Relaxed structures from a DFT study of an ordered monolayer of the sulfonic acid C10H5F17O3S (R-SO3H → RSO3* + H*, R = 1H,1H,2H,2H-perfluorodecyl, H* on a surface anion) on bare Cu2O(111)

They can include metastable forms, forms that only their symmetry keeps from distorting, and reference structures, such as a clean host or a free molecule. Many lattices were held, and may come from another functional. Learned potentials proposed many of the starting structures, and made any amorphous part.

A slab (10 C, 32 Cu, 17 F, 5 H, 19 O and 1 S atoms), relaxed in rev-vdW-DF2 with the first 24 atoms held:
84
Lattice="0 10.3618 0 -5.9824 0 0 0 0 42" pbc="T T F"
O -2.482 1.739 1
O -5.474 6.92 1
Cu -1.04 2.603 1.627
Cu -4.031 7.784 1.627
Cu -2.604 0.077 1.687
Cu -3.858 2.662 1.716
Cu -5.595 5.258 1.687
Cu -0.867 7.843 1.716
O -5.477 3.472 2.111
O -2.486 8.653 2.111
Cu -2.011 4.684 2.224
Cu -5.002 9.865 2.224
O -0.15 0.395 3.472
O -3.141 5.576 3.472
Cu -5.933 3.676 3.914
Cu -2.941 8.857 3.914
Cu -4.649 1.229 4.211
Cu -1.657 1.218 4.158
Cu -4.649 6.399 4.158
Cu -1.658 6.41 4.211
Cu -3.211 3.872 4.253
Cu -0.219 9.053 4.253
O -3.14 2.11 4.836
O -0.149 7.291 4.836
O -0.271 3.828 5.772
O -3.201 8.994 5.777
Cu -1.681 9.889 6.417
Cu -0.234 2.127 6.534
Cu -4.775 4.675 6.527
Cu -1.753 4.677 6.52
Cu -3.234 7.284 6.524
Cu -4.693 9.859 6.488
Cu -3.223 1.952 6.68
Cu -0.273 7.248 6.68
O -0.188 0.394 7.184
O -3.266 5.539 7.199
O -3.284 1.796 8.532
O -0.412 7.16 8.523
Cu -0.749 10.05 8.866
Cu -1.74 2.707 8.971
Cu -3.312 5.279 9.024
Cu -0.293 5.356 8.955
Cu -4.764 2.758 9.065
Cu -4.898 8.089 9.119
Cu -3.271 0.041 9.166
Cu -1.95 7.971 9.24
O -0.291 3.626 9.754
O -3.433 8.775 9.957
H -0.481 3.724 10.741
O -3.367 5.018 10.869
O -1.411 6.488 11.265
S -2.208 5.374 11.787
O -1.416 4.186 12.124
H -4.743 6.837 12.163
H -3.35 7.922 12.389
F -0.142 8.976 12.741
C -3.954 7.135 12.871
C -3.073 5.939 13.244
F -4.272 9.976 13.454
F -0.845 1.157 13.575
H -3.654 5.082 13.616
C -5.277 9.113 13.81
H -2.292 6.202 13.974
C -4.629 7.72 14.094
F -5.629 6.876 14.559
C -0.388 0.918 14.839
F -1.056 3.641 14.95
F -5.206 1.603 15.022
C -0.1 9.746 14.998
F -3.725 7.868 15.124
F -1.301 9.097 15.095
F -2.69 1.199 15.381
F -3.534 3.805 15.743
C -1.446 1.464 15.868
C -1.32 3.008 16.13
F -5.387 9.566 16.157
F -1.716 5.866 16.553
C -2.613 3.648 16.741
F -0.281 3.221 16.99
F -1.298 0.822 17.063
C -2.393 5.051 17.397
F -3.132 2.821 17.694
F -3.599 5.602 17.66
F -1.706 4.945 18.552
